Relaxed point defects in NaTe12Ga3Mg6Li2 (P1)

Each is one defect in a periodic cell, named by the atoms that it adds and removes. Nearby atoms may have rearranged, and its site needn't be the most stable one. Unless it was free, the lattice is the bulk crystal's, which may come from another functional.

Mg in place of one Te atom (Ga9Li6Mg19Na3Te35, charge +1, atomic moments summing to 0.6 μB), relaxed in r2SCAN+rVV10:
72
Lattice="-0.0427 -13.2042 0.082 -11.4828 6.5652 -0.0212 3.8392 -6.4973 -14.986" pbc="T T T"
Na -2.479 -4.201 -14.887
Na -6.383 -10.767 -14.772
Na 1.314 -10.742 -14.725
Te 0.17 -13.215 -13.068
Te -3.652 -6.62 -13.126
Te -7.476 -0.007 -13.113
Te 0.017 -4.526 -12.987
Te -3.831 -11.132 -12.923
Te -7.63 -4.536 -12.94
Te -7.664 -8.765 -12.552
Te -0.035 -8.758 -12.575
Te -3.817 -2.186 -12.611
Ga -5.179 -13.12 -11.858
Mg 2.76 -8.743 -11.866
Ga -1.345 -6.483 -11.895
Mg -1.088 -15.37 -11.786
Ga 2.486 -13.069 -11.846
Mg -1.285 -11.222 -11.771
Mg -4.881 -8.781 -11.806
Mg -5.078 -4.612 -11.785
Mg 2.525 -17.752 -11.74
Mg -7.547 -8.724 -9.592
Mg 0.008 -8.735 -9.639
Mg -3.654 -2.226 -9.611
Te -1.515 -6.509 -9.276
Te -5.152 0.042 -9.328
Te 2.294 -13.123 -9.228
Te -1.05 -15.041 -9.067
Te -4.893 -8.449 -9.076
Te -8.809 -2.069 -9.14
Te -1.149 -11.114 -8.99
Te -4.924 -4.566 -8.999
Te -8.832 2.153 -9.042
Mg -3.848 -10.891 -8.552
Mg -7.614 -4.434 -8.522
Mg -0.063 -4.301 -8.542
Li -7.509 0.007 -8.088
Li -5.192 -8.827 -6.379
Li -1.468 -6.681 -6.381
Li -9.245 -2.334 -6.353
Li -1.338 -2.128 -6.429
Li -8.993 -6.722 -6.35
Mg -1.253 -11.302 -6.198
Mg -5.126 -4.527 -6.17
Mg -9.029 2.223 -6.106
Te -0.237 -4.448 -5.659
Te -3.993 -11.187 -5.634
Te -7.789 -4.457 -5.626
Te -3.825 -2.223 -5.508
Te -7.633 -8.781 -5.423
Te -8.022 -0.184 -5.374
Te 0.077 -13.42 -5.273
Te -0.322 -8.852 -5.289
Te -3.865 -6.779 -5.212
Mg -5.38 -0.126 -4.686
Mg -2.995 -9.414 -3.779
Ga -7.61 -8.758 -2.851
Mg -7.686 -4.364 -2.862
Mg 0.01 -4.319 -2.901
Ga -3.706 -2.107 -2.833
Ga 0.074 -13.116 -2.738
Ga 0.124 -8.793 -2.715
Ga -3.808 -6.453 -2.632
Ga -7.283 0.075 -2.612
Te -1.209 -10.915 -1.784
Te -5.075 -8.689 -1.804
Te -8.803 2.337 -1.844
Te -8.932 -6.662 -1.713
Te -1.285 -6.641 -1.704
Te -4.988 -4.268 -1.718
Te -8.947 -2.053 -1.731
Te -1.227 -2.019 -1.715

Mg in place of one Te atom (Ga9Li6Mg19Na3Te35, charge -3, atomic moments summing to 0.6 μB), loosely relaxed in r2SCAN+rVV10:
72
Lattice="-0.0427 -13.2042 0.082 -11.4828 6.5652 -0.0212 3.8392 -6.4973 -14.986" pbc="T T T"
Na 1.233 -10.854 -14.887
Na -6.65 -10.73 -14.756
Te -3.742 -6.495 -13.163
Te 0.118 -13.16 -13.064
Te -3.859 -10.916 -13.138
Te 0.042 -4.429 -13.088
Te -7.83 0.172 -13.109
Te -7.636 -4.518 -13.036
Te -0.12 -8.729 -12.7
Te -3.781 -2.163 -12.634
Te -7.798 -8.823 -12.321
Ga -5.315 -12.991 -12.089
Mg 2.666 -8.728 -12.028
Ga -1.368 -6.362 -12.033
Ga 2.455 -13.006 -11.852
Mg -1.414 -11.144 -11.857
Mg -4.92 -8.703 -11.902
Mg -1.091 -15.388 -11.823
Mg -5.092 -4.496 -11.772
Mg 2.316 -4.642 -11.321
Mg -0.048 -8.663 -9.77
Mg -3.684 -1.968 -9.721
Mg -7.411 -8.492 -9.495
Te -1.342 -6.278 -9.416
Te -5.336 0.305 -9.36
Te 2.303 -12.943 -9.262
Te -8.83 -1.896 -9.292
Te -4.686 -8.233 -9.222
Te -1.003 -15.101 -9.094
Te -1.186 -11.06 -9.069
Te -4.94 -4.298 -8.985
Mg 0.534 -4.264 -8.711
Mg -3.867 -10.728 -8.515
Mg -7.635 -4.258 -8.493
Mg -8.067 0.948 -8.511
Te -7.846 -9.522 -6.998
Li -1.611 -6.798 -6.536
Li -9.18 -2.359 -6.467
Li -5.327 -8.814 -6.435
Li -1.255 -2.21 -6.407
Li -5.192 -0.038 -6.433
Mg -1.196 -11.25 -6.192
Mg -5.101 -4.301 -6.095
Li -8.625 -7.127 -5.96
Te -0.18 -4.611 -5.896
Te -7.763 -0.244 -5.94
Te -3.899 -11.031 -5.663
Te -7.802 -4.545 -5.632
Te -0.158 -8.818 -5.541
Te -4.04 -6.705 -5.457
Te -3.754 -2.048 -5.427
Te 0.195 -13.418 -5.289
Mg -8.989 2.048 -5.246
Ga -7.756 -8.196 -3.512
Mg -0.106 -4.341 -3.103
Ga -0.076 -8.826 -2.951
Ga -7.378 -0.094 -2.993
Mg -4.002 -10.942 -2.883
Ga -3.92 -6.584 -2.886
Mg -7.925 -4.322 -2.792
Ga -3.777 -2.054 -2.827
Ga -0.005 -13.111 -2.723
Te -8.849 2.526 -2.483
Te -1.408 -6.639 -1.951
Te -1.348 -10.912 -1.878
Te -5.325 -8.623 -1.914
Te -5.066 -4.307 -1.904
Te -1.286 -2.119 -1.825
Te -9.276 -2.119 -1.713
Te -9.165 -6.529 -1.528
Te -4.637 -0.012 -1.45
Na -6.615 2.359 -0.088

Mg in place of one Na atom (Ga9Li6Mg19Na2Te36, charge +1), relaxed in r2SCAN+rVV10:
72
Lattice="-0.0427 -13.2042 0.082 -11.4828 6.5652 -0.0212 3.8392 -6.4973 -14.986" pbc="T T T"
Na 1.197 -10.717 -14.852
Na -2.587 -4.086 -14.807
Mg -6.569 -10.623 -14.654
Te 0.073 -13.147 -13.168
Te -7.496 0.131 -13.239
Te -4.003 -11.022 -13.082
Te -3.72 -6.541 -13.145
Te -7.68 -4.443 -13.108
Te -0.03 -4.418 -13.003
Te -7.703 -8.743 -12.654
Te -0.073 -8.655 -12.692
Te -3.856 -2.062 -12.654
Ga 2.421 -12.965 -12.008
Ga -5.226 -13.035 -11.887
Mg -1.342 -11.078 -11.902
Mg 2.695 -8.689 -11.929
Ga -1.391 -6.401 -11.932
Mg -5.151 -4.501 -11.86
Mg -1.118 -15.274 -11.759
Mg -4.936 -8.674 -11.798
Mg 2.458 -17.706 -11.722
Mg 0.061 -8.661 -9.685
Mg -7.59 -8.719 -9.552
Mg -3.742 -2.07 -9.64
Te 2.304 -13.046 -9.408
Te -5.347 0.159 -9.38
Te -1.528 -6.444 -9.332
Te -8.748 -1.825 -9.229
Te -1.187 -11.041 -9.127
Te -4.934 -8.406 -9.088
Te -4.972 -4.459 -9.113
Te -8.789 2.116 -9.081
Te -1.123 -14.985 -9.048
Mg -7.681 -4.278 -8.672
Mg -3.879 -10.861 -8.552
Mg -0.026 -4.24 -8.61
Li -8.995 -2.233 -6.46
Li -9.059 -6.764 -6.445
Li -1.366 -6.744 -6.417
Li -1.324 -2.224 -6.392
Li -5.254 -0.103 -6.401
Mg -1.249 -11.122 -6.271
Li -5.185 -8.855 -6.329
Mg -5.092 -4.514 -6.268
Mg -8.9 2.044 -6.221
Te -7.78 -4.524 -5.777
Te -3.915 -11.119 -5.653
Te -0.102 -4.508 -5.727
Te -3.842 -2.19 -5.589
Te -7.691 -8.835 -5.484
Te 0 -8.825 -5.511
Te -3.829 -6.768 -5.458
Te -0.012 -13.356 -5.385
Te -7.685 -0.218 -5.337
Ga 0.003 -8.788 -2.964
Mg -7.736 -4.462 -3.027
Mg -0.056 -4.402 -2.988
Ga -3.812 -2.204 -3.035
Ga 0.069 -13.213 -2.853
Mg -3.951 -11.029 -2.899
Ga -7.648 -8.846 -2.929
Ga -3.787 -6.593 -2.928
Ga -7.587 0.01 -2.806
Te -5.003 -4.38 -1.932
Te -1.36 -2.073 -1.883
Te -8.822 2.214 -1.856
Te -1.051 -10.976 -1.755
Te -5.195 -8.685 -1.811
Te -8.978 -6.758 -1.781
Te -1.336 -6.727 -1.812
Te -9.075 -2.205 -1.779
Te -5.123 -0.153 -1.77

Mg in place of one Ga atom (Ga8Li6Mg19Na3Te36, charge -1), relaxed in r2SCAN+rVV10:
72
Lattice="-0.0427 -13.2042 0.082 -11.4828 6.5652 -0.0212 3.8392 -6.4973 -14.986" pbc="T T T"
Na -6.377 -10.847 -14.862
Na -2.63 -4.145 -14.885
Na 1.235 -10.729 -14.811
Te -7.53 0.019 -13.157
Te 0.134 -13.134 -13.073
Te -3.713 -6.602 -13.125
Te -0.039 -4.463 -13.053
Te -7.688 -4.478 -12.987
Te -3.872 -11.058 -12.919
Te -7.715 -8.7 -12.865
Te -3.857 -2.108 -12.665
Te -0.039 -8.699 -12.608
Mg 2.531 -17.593 -11.871
Ga -5.235 -13.052 -11.892
Ga 2.516 -13.114 -11.932
Ga -1.378 -6.437 -11.942
Mg -5.128 -4.554 -11.856
Mg -1.115 -15.312 -11.83
Mg -1.311 -11.13 -11.768
Mg -5.09 -8.736 -11.837
Mg 2.739 -8.703 -11.829
Mg -3.722 -2.093 -9.678
Mg 0.09 -8.661 -9.627
Te -5.305 0.133 -9.361
Te 2.362 -13.089 -9.324
Te -1.508 -6.445 -9.33
Te -8.796 2.086 -9.22
Te -1.101 -14.997 -9.107
Te -4.896 -8.425 -9.132
Te -4.956 -4.468 -9.093
Te -8.729 -1.843 -9.135
Te -1.11 -11.046 -9.009
Mg -7.576 -8.72 -8.716
Mg 0.004 -4.241 -8.651
Mg -3.832 -10.87 -8.587
Mg -7.67 -4.298 -8.626
Li -1.342 -2.195 -6.458
Li -5.241 -0.16 -6.478
Li -5.157 -8.808 -6.37
Li -9.174 -6.656 -6.415
Li -1.349 -6.687 -6.428
Li -9.017 -2.265 -6.415
Mg -8.888 2.07 -6.367
Mg -5.068 -4.542 -6.252
Mg -1.332 -11.054 -6.172
Te -7.73 -8.768 -5.76
Te -0.079 -4.451 -5.773
Te -4.017 -11.123 -5.698
Te -7.75 -4.514 -5.737
Te -3.839 -2.214 -5.579
Te -0.02 -8.779 -5.487
Te -7.686 -0.184 -5.488
Te -0.108 -13.317 -5.365
Te -3.79 -6.765 -5.415
Mg -7.656 -8.743 -3.018
Mg -7.763 -4.391 -2.985
Mg -0.023 -4.356 -3.014
Ga -3.834 -2.187 -3.015
Mg -3.936 -10.958 -2.944
Ga -0.015 -8.759 -2.921
Ga -3.77 -6.61 -2.865
Ga -7.674 0.016 -2.947
Ga -0.035 -13.099 -2.829
Te -8.853 2.17 -1.951
Te -5.004 -4.367 -1.91
Te -9.031 -2.089 -1.855
Te -1.385 -2.046 -1.885
Te -5.188 -0.109 -1.894
Te -1.256 -10.912 -1.828
Te -5.113 -8.665 -1.795
Te -9.091 -6.609 -1.8
Te -1.302 -6.639 -1.82

Ga in place of one Te atom (Ga10Li6Mg18Na3Te35, charge +1), relaxed in r2SCAN+rVV10:
72
Lattice="-0.0427 -13.2042 0.082 -11.4828 6.5652 -0.0212 3.8392 -6.4973 -14.986" pbc="T T T"
Na -2.493 -4.159 -14.92
Na 1.146 -10.538 -14.824
Na -6.358 -10.722 -14.71
Te -3.621 -6.592 -13.191
Te 0.129 -13.15 -13.139
Te -7.72 -4.418 -13.051
Te -7.512 -0.006 -13.143
Te 0.032 -4.507 -13.003
Te -3.77 -2.101 -12.657
Te -3.878 -11.043 -12.59
Te -7.694 -8.694 -12.569
Te -0.046 -8.736 -12.478
Mg -5.118 -4.517 -12.013
Ga 2.46 -12.984 -11.941
Ga -1.344 -6.44 -11.87
Mg -1.032 -15.334 -11.787
Ga -5.263 -13.196 -11.819
Mg 2.544 -17.73 -11.717
Mg -1.194 -11.219 -11.658
Mg 2.732 -8.695 -11.736
Mg -4.985 -8.538 -11.73
Mg -7.647 -8.611 -9.577
Mg -3.641 -2.174 -9.574
Mg -3.916 -10.872 -9.516
Mg 0.028 -8.66 -9.494
Te 2.252 -12.938 -9.334
Te -1.549 -6.408 -9.269
Te -5.031 -4.528 -9.256
Te -5.318 0.025 -9.279
Te -1.017 -15.024 -9.078
Te -8.691 2.156 -9.065
Te -4.98 -8.422 -8.96
Te -8.789 -1.754 -9.035
Te -1.249 -11.022 -8.868
Mg 0.078 -4.281 -8.592
Mg -7.685 -4.21 -8.629
Li -5.307 -0.668 -6.586
Li -9.085 -6.774 -6.472
Mg -5.007 -4.986 -6.467
Li -1.352 -6.811 -6.373
Li -9.054 -2.412 -6.353
Li -1.068 -2.354 -6.413
Li -5.281 -9.265 -6.329
Mg -8.678 1.922 -6.226
Mg -1.575 -11.285 -6.072
Te -3.635 -2.682 -5.923
Te -7.633 -4.645 -5.774
Te 0.106 -4.684 -5.714
Te -0.028 -13.358 -5.391
Te -0.116 -8.99 -5.425
Te -7.735 -8.839 -5.44
Te -3.785 -7.17 -5.236
Te -7.636 -0.405 -5.198
Te -4.235 -11.552 -5.119
Mg -3.416 -9.621 -3.378
Ga -3.867 -2.13 -3.406
Ga -5.382 -0.154 -3.392
Mg -7.783 -4.221 -3.054
Mg -0.141 -4.193 -3.018
Ga -0.084 -13.019 -2.866
Ga 0.03 -8.658 -2.867
Ga -7.739 -8.638 -2.881
Ga -3.873 -6.406 -2.758
Ga -7.664 0.303 -2.542
Te -5.04 -4.148 -2.013
Te -1.55 -1.9 -2.005
Te -1.223 -10.773 -1.777
Te -9.081 -6.515 -1.845
Te -1.363 -6.541 -1.777
Te -8.993 2.502 -1.776
Te -9.05 -1.948 -1.734
Te -5.324 -8.441 -1.634

Ga in place of one Te atom (Ga10Li6Mg18Na3Te35, charge +3), loosely relaxed in r2SCAN+rVV10:
72
Lattice="-0.0427 -13.2042 0.082 -11.4828 6.5652 -0.0212 3.8392 -6.4973 -14.986" pbc="T T T"
Na -2.868 -4.018 -14.94
Na 1.278 -10.835 -14.823
Na -6.382 -10.38 -14.785
Te -7.448 -0.057 -13.362
Te -0.218 -4.426 -13.226
Te 0.177 -13.239 -13.085
Te -3.791 -6.561 -13.147
Te -3.847 -11.054 -13.04
Te -7.666 -4.566 -12.949
Te -0.064 -8.734 -12.71
Mg 2.374 -17.744 -12.577
Te -3.863 -2.087 -12.53
Te -7.698 -8.862 -12.12
Ga -1.405 -6.475 -12.098
Ga -5.222 -13.012 -11.995
Mg 2.716 -8.714 -12.019
Mg -1.298 -11.198 -11.861
Mg -1.11 -15.328 -11.765
Ga 2.437 -13.056 -11.794
Mg -4.798 -8.762 -11.733
Mg -5.139 -4.549 -11.716
Mg 0.05 -8.708 -9.755
Mg -3.677 -2.011 -9.58
Te -1.274 -6.344 -9.488
Te -5.372 0.328 -9.412
Mg -7.287 -8.381 -9.257
Te -8.732 -1.776 -9.269
Te -9.13 -6.386 -9.192
Te -1.073 -11.102 -9.095
Te -0.97 -14.985 -9.04
Te -4.621 -8.284 -9.025
Te -4.855 -4.388 -8.966
Mg -3.733 -10.792 -8.497
Mg -7.548 -4.2 -8.516
Mg 0.039 -4.22 -8.484
Ga -8.135 0.884 -8.499
Li -1.735 -6.855 -6.699
Li -9.212 -2.19 -6.469
Li -5.118 -0.211 -6.488
Li -1.338 -2.327 -6.382
Li -5.106 -8.935 -6.335
Li -9.116 -6.614 -6.321
Mg -1.214 -11.255 -6.227
Mg -5.182 -4.461 -6.128
Te -7.697 -8.798 -5.803
Te -0.22 -4.731 -5.787
Te -3.908 -11.209 -5.696
Te -7.877 -4.371 -5.701
Te -7.646 -0.179 -5.713
Te -0.226 -8.802 -5.64
Te -3.804 -2.234 -5.485
Te -4.016 -6.751 -5.373
Te -0.038 -13.494 -5.316
Mg -9.047 2.144 -5.345
Ga -7.633 -8.614 -3.171
Ga -0.102 -8.712 -3.091
Ga -7.617 0.026 -3.082
Mg -3.904 -10.926 -2.959
Mg -7.741 -4.334 -2.956
Mg -0.301 -4.295 -3.038
Ga -3.879 -6.508 -2.856
Ga -3.875 -2.144 -2.935
Ga -0.011 -13.144 -2.8
Te -8.888 2.317 -2.308
Te -9.104 -1.966 -2.035
Te -5.295 -8.643 -1.887
Te -1.404 -6.667 -1.85
Te -5.244 -0.019 -1.922
Te -1.174 -10.88 -1.844
Te -8.989 -6.698 -1.846
Te -5.057 -4.304 -1.811
Te -1.44 -1.998 -1.784

Ga in place of one Te atom (Ga10Li6Mg18Na3Te35, charge -1), relaxed in r2SCAN+rVV10:
72
Lattice="-0.0427 -13.2042 0.082 -11.4828 6.5652 -0.0212 3.8392 -6.4973 -14.986" pbc="T T T"
Na 1.164 -10.661 -14.9
Na -6.58 -10.83 -14.801
Te -3.672 -6.597 -13.169
Te 0.102 -13.154 -13.114
Te -7.51 -0.018 -13.12
Te -3.901 -11.089 -12.991
Te -7.75 -4.464 -13.021
Te 0.022 -4.494 -13.023
Te -3.811 -2.132 -12.687
Te -7.74 -8.725 -12.581
Te -0.027 -8.692 -12.592
Mg -5.149 -4.53 -11.961
Ga -5.184 -13.108 -11.887
Ga 2.417 -13.014 -11.886
Mg -4.952 -8.741 -11.853
Ga -1.36 -6.438 -11.918
Mg -1.105 -15.343 -11.82
Mg -1.342 -11.124 -11.841
Mg 2.739 -8.704 -11.753
Mg 2.528 -17.756 -11.694
Mg -7.582 -8.667 -9.607
Mg 0.024 -8.678 -9.59
Mg -3.698 -2.164 -9.55
Te -5.281 0.084 -9.367
Te 2.284 -13.033 -9.277
Te -1.535 -6.424 -9.313
Te -5.076 -4.509 -9.21
Te -1.055 -15.074 -9.108
Te -1.154 -11.092 -9.091
Te -4.909 -8.423 -9.136
Te -8.809 -1.776 -9.054
Te -8.683 2.136 -9.036
Mg -3.859 -10.881 -8.602
Mg 0.081 -4.297 -8.589
Mg -7.743 -4.233 -8.575
Li -5.276 -8.894 -6.399
Li -1.355 -6.745 -6.352
Mg -5.033 -4.636 -6.367
Li -1.107 -2.291 -6.425
Li -5.084 -0.243 -6.44
Mg -1.223 -10.996 -6.252
Li -9.043 -6.708 -6.348
Li -8.697 -2.036 -6.197
Mg -8.651 1.914 -6.139
Te -3.902 -11.113 -5.765
Te -3.658 -2.389 -5.807
Te 0.108 -4.599 -5.735
Te -7.692 -4.495 -5.728
Te 0.156 -8.766 -5.516
Te -0.046 -13.287 -5.449
Te -7.742 -8.822 -5.415
Te -3.837 -6.88 -5.446
Te -7.295 -0.114 -4.907
Ga -4.072 -1.973 -3.239
Mg -4.039 -10.692 -3.016
Ga -0.129 -8.771 -2.956
Mg -7.817 -4.312 -2.965
Mg -0.168 -4.298 -3.006
Ga -0.131 -13.156 -2.903
Ga -3.934 -6.487 -2.923
Ga -7.829 -8.775 -2.844
Ga -5.241 0.172 -2.72
Ga -7.654 0.019 -2.143
Te -5.068 -4.251 -2.022
Te -1.539 -2.004 -2.018
Te -1.363 -10.923 -1.923
Te -1.462 -6.652 -1.867
Te -9.144 -6.622 -1.845
Te -5.359 -8.508 -1.745
Te -9.269 -2.15 -1.723
Te -9.069 2.388 -1.723
Na -6.331 2.238 -0.041

Ga in place of one Te atom (Ga10Li6Mg18Na3Te35, charge -3), loosely relaxed in r2SCAN+rVV10:
72
Lattice="-0.0427 -13.2042 0.082 -11.4828 6.5652 -0.0212 3.8392 -6.4973 -14.986" pbc="T T T"
Te -7.517 0.05 -13.201
Te 0.091 -13.133 -13.099
Te -3.723 -6.539 -13.128
Te -3.899 -11.062 -13.025
Te -7.718 -4.458 -13.044
Te -0.028 -4.424 -12.996
Te -3.852 -2.115 -12.668
Te -7.733 -8.706 -12.622
Te -0.058 -8.699 -12.629
Ga -5.209 -13.066 -11.935
Ga 2.433 -13 -11.913
Mg -4.951 -8.726 -11.867
Mg 2.72 -8.673 -11.878
Ga -1.374 -6.427 -11.947
Mg -5.161 -4.507 -11.852
Mg 2.488 -17.711 -11.766
Mg -1.151 -15.299 -11.795
Mg -1.364 -11.111 -11.811
Mg -7.61 -8.704 -9.608
Mg 0.048 -8.707 -9.628
Mg -3.75 -2.118 -9.477
Te -5.342 0.119 -9.417
Te 2.301 -13.031 -9.303
Te -1.516 -6.461 -9.338
Te -8.771 -1.844 -9.177
Te -1.102 -15.029 -9.087
Te -1.203 -11.07 -9.053
Te -4.941 -8.472 -9.149
Te -5 -4.519 -9.107
Te -8.779 2.119 -9.116
Mg -7.681 -4.264 -8.554
Mg -0.001 -4.271 -8.592
Mg -3.905 -10.914 -8.493
Li -5.273 -0.088 -6.516
Li -5.218 -8.807 -6.356
Li -9.077 -6.658 -6.376
Li -1.281 -2.191 -6.386
Li -8.956 -2.139 -6.355
Li -1.354 -6.739 -6.348
Mg -5.05 -4.442 -6.175
Mg -8.841 2.06 -6.194
Mg -1.326 -11.05 -6.14
Te -0.069 -4.489 -5.763
Te -4.004 -11.075 -5.677
Te -7.749 -4.458 -5.728
Te -3.805 -2.116 -5.715
Te -7.729 -8.751 -5.542
Te 0.016 -8.805 -5.484
Te -3.835 -6.752 -5.502
Te -0.031 -13.295 -5.396
Te -7.608 -0.138 -5.338
Mg -0.047 -4.391 -2.973
Ga -4.051 -1.661 -3.049
Ga 0.037 -8.902 -2.862
Ga -7.733 -8.769 -2.941
Ga -3.877 -6.589 -2.926
Mg -7.702 -4.272 -2.926
Ga -0.053 -13.198 -2.821
Mg -4.231 -11.448 -2.829
Ga -6.991 0.121 -2.749
Te -4.971 -4.323 -2.07
Te -1.367 -2.097 -1.989
Te -8.859 2.32 -1.972
Te -1.384 -11.043 -1.908
Te -5.248 -8.736 -1.93
Te -1.389 -6.734 -1.879
Te -9.016 -6.622 -1.87
Te -9.001 -2.018 -1.856
Ga -5.056 -0.303 -1.168
Na -10.328 -4.192 -0.017
Na -2.652 -4.248 -0.013
Na -6.416 2.299 -0.044

Ga in place of one Te atom (Ga10Li6Mg18Na3Te35, charge -2, atomic moments summing to 0.4 μB), relaxed in r2SCAN+rVV10:
72
Lattice="-0.0427 -13.2042 0.082 -11.4828 6.5652 -0.0212 3.8392 -6.4973 -14.986" pbc="T T T"
Na -6.455 -10.768 -14.87
Na 1.18 -10.707 -14.928
Te -3.694 -6.566 -13.173
Te -7.5 0.024 -13.159
Te 0.105 -13.148 -13.102
Te -3.888 -11.081 -12.969
Te -7.708 -4.476 -13.045
Te -0.004 -4.439 -13.019
Te -3.832 -2.117 -12.676
Te -7.716 -8.716 -12.611
Te -0.044 -8.702 -12.636
Ga -1.363 -6.429 -11.965
Ga -5.195 -13.096 -11.878
Ga 2.442 -13.014 -11.91
Mg 2.731 -8.702 -11.855
Mg -5.129 -4.512 -11.896
Mg 2.501 -17.723 -11.756
Mg -1.145 -15.317 -11.797
Mg -1.338 -11.126 -11.807
Mg -4.931 -8.72 -11.849
Mg -7.591 -8.696 -9.616
Mg 0.056 -8.693 -9.636
Te -1.51 -6.448 -9.353
Mg -3.714 -2.127 -9.391
Te -5.318 0.101 -9.356
Te 2.306 -13.034 -9.299
Te -8.766 -1.827 -9.156
Te -1.061 -15.023 -9.087
Te -4.925 -8.446 -9.127
Te -5.003 -4.525 -9.14
Te -8.745 2.119 -9.104
Te -1.18 -11.065 -9.047
Mg -7.684 -4.26 -8.58
Mg 0.027 -4.273 -8.607
Mg -3.888 -10.895 -8.513
Li -5.241 -8.835 -6.369
Li -9.061 -6.69 -6.387
Li -1.39 -6.743 -6.4
Li -8.96 -2.164 -6.37
Li -1.269 -2.214 -6.41
Li -5.295 -0.123 -6.398
Mg -5.055 -4.476 -6.254
Mg -1.321 -11.077 -6.179
Mg -8.859 2.015 -6.218
Te -0.083 -4.518 -5.766
Te -3.997 -11.093 -5.668
Te -7.746 -4.48 -5.736
Te -3.788 -2.172 -5.705
Te -7.745 -8.801 -5.512
Te -0.002 -8.805 -5.512
Te -3.86 -6.774 -5.492
Te -0.027 -13.314 -5.402
Te -7.662 -0.171 -5.268
Mg -0.065 -4.359 -3
Mg -7.738 -4.326 -2.96
Ga -4.021 -1.84 -3.043
Mg -4.023 -10.987 -2.851
Ga -7.763 -8.794 -2.93
Ga -0.027 -8.838 -2.929
Ga -3.878 -6.534 -2.942
Ga -0.052 -13.198 -2.843
Ga -7.361 0.008 -2.637
Te -5.003 -4.308 -2.021
Te -1.392 -2.08 -1.975
Te -1.284 -10.979 -1.863
Te -9.041 -6.652 -1.854
Te -1.399 -6.7 -1.882
Te -8.913 2.308 -1.893
Te -5.292 -8.595 -1.847
Te -9.115 -2.095 -1.825
Ga -5.02 0.04 -1.746
Na -6.373 2.292 -0.028

Ga in place of one Li atom (Ga10Li5Mg18Na3Te36, charge +2), relaxed in r2SCAN+rVV10:
72
Lattice="-0.0427 -13.2042 0.082 -11.4828 6.5652 -0.0212 3.8392 -6.4973 -14.986" pbc="T T T"
Na 1.216 -10.661 -14.814
Na -2.607 -4.083 -14.819
Na -6.274 -10.772 -14.712
Te 0.108 -13.166 -13.173
Te -7.531 -0.002 -13.203
Te -3.711 -6.535 -13.141
Te -7.714 -4.433 -13.037
Te -0.061 -4.412 -13.029
Te -3.864 -2.049 -12.654
Te -3.921 -11.001 -12.568
Te -7.7 -8.688 -12.588
Te -0.051 -8.659 -12.625
Ga 2.427 -12.983 -11.956
Mg 2.474 -17.727 -11.861
Ga -1.375 -6.404 -11.934
Mg -5.158 -4.474 -11.905
Mg -1.127 -15.266 -11.764
Ga -5.338 -13.131 -11.792
Mg -1.196 -11.136 -11.802
Mg 2.709 -8.685 -11.799
Mg -5.006 -8.531 -11.761
Mg -7.816 -8.695 -9.645
Mg 0 -8.637 -9.648
Mg -3.797 -2.12 -9.642
Te 2.166 -12.988 -9.353
Mg -3.933 -10.96 -9.417
Te -1.649 -6.45 -9.333
Te -5.498 0.034 -9.261
Te -8.915 2.095 -9.205
Te -1.193 -14.966 -9.053
Te -5.045 -4.519 -9.142
Te -8.837 -1.828 -9.097
Te -1.232 -11.015 -9.034
Te -5.145 -8.523 -8.879
Mg -7.742 -4.28 -8.655
Mg -0.126 -4.238 -8.665
Li -9.115 -6.833 -6.544
Li -1.208 -6.67 -6.506
Li -8.928 -2.344 -6.363
Li -1.243 -2.175 -6.408
Li -5.083 -0.057 -6.442
Mg -8.797 1.866 -6.424
Mg -5.121 -4.429 -6.339
Mg -1.228 -10.958 -6.247
Ga -5.102 -8.805 -6.216
Te -7.752 -4.676 -5.759
Te 0.045 -4.424 -5.745
Te -3.922 -10.997 -5.557
Te -7.632 -8.9 -5.556
Te -3.753 -2.201 -5.583
Te 0.07 -8.721 -5.47
Te -3.742 -6.703 -5.48
Te -7.521 -0.285 -5.451
Te -0.05 -13.251 -5.399
Mg -7.729 -4.404 -3.027
Mg -0.041 -4.388 -2.999
Ga -3.776 -2.191 -3.021
Ga 0.024 -13.162 -2.859
Ga -7.646 -8.827 -2.918
Ga 0.033 -8.795 -2.918
Ga -3.78 -6.593 -2.85
Ga -7.549 -0.026 -2.918
Mg -3.836 -11.037 -2.771
Te -8.773 2.201 -1.953
Te -4.985 -4.375 -1.942
Te -1.33 -2.064 -1.895
Te -1.104 -10.958 -1.762
Te -5.195 -8.667 -1.84
Te -8.975 -6.752 -1.84
Te -1.327 -6.702 -1.813
Te -8.991 -2.097 -1.831
Te -5.115 -0.167 -1.791
